Relaxed surfaces of V3Ti2C5 (R-3m)

Miller indices refer to the conventional cell with roughly a = 3.0 Å, c = 36.6 Å. A slab's termination, or an adsorbate's site, needn't be the most stable one. Unless it was free, the lattice is the bulk crystal's, which may come from another functional.

A (1 0 -1 10) slab (25 C, 10 Ti and 15 V atoms), relaxed in r2SCAN:
50
Lattice="2.9808 0 0 0 14.9033 0 0 0 23.2545" pbc="T T F"
C 0 8.914 7.293
C 0 12.041 7.33
C 0 0.052 7.42
C 0 5.836 7.418
Ti 1.49 7.367 7.443
Ti 1.49 10.464 7.394
C 0 2.96 7.457
V 1.49 1.504 7.634
V 1.49 4.382 7.637
V 1.49 13.506 7.557
C 1.49 1.51 9.542
C 1.49 4.432 9.542
C 1.49 7.36 9.514
Ti 0 8.892 9.508
C 1.49 10.425 9.452
Ti 0 11.934 9.523
C 1.49 13.488 9.469
V 0 0.068 9.584
V 0 2.937 9.623
V 0 5.937 9.588
C 0 0.071 11.629
V 1.49 1.532 11.618
C 0 3.01 11.644
V 1.49 4.47 11.627
C 0 5.929 11.61
V 1.49 7.407 11.637
C 0 8.869 11.625
Ti 1.49 10.392 11.629
C 0 11.921 11.627
Ti 1.49 13.451 11.625
V 0 6.003 13.631
Ti 0 0.048 13.747
C 1.49 1.579 13.741
V 0 3.003 13.666
C 1.49 4.507 13.713
C 1.49 7.43 13.712
V 0 8.871 13.67
Ti 0 11.909 13.732
C 1.49 10.355 13.785
C 1.49 13.418 13.802
V 1.49 4.557 15.617
V 1.49 7.436 15.621
V 1.49 10.337 15.698
Ti 1.49 1.573 15.811
C 0 3.103 15.837
C 0 5.98 15.797
C 0 8.888 15.834
C 0 11.802 15.924
Ti 1.49 13.379 15.86
C 0 0.026 15.962
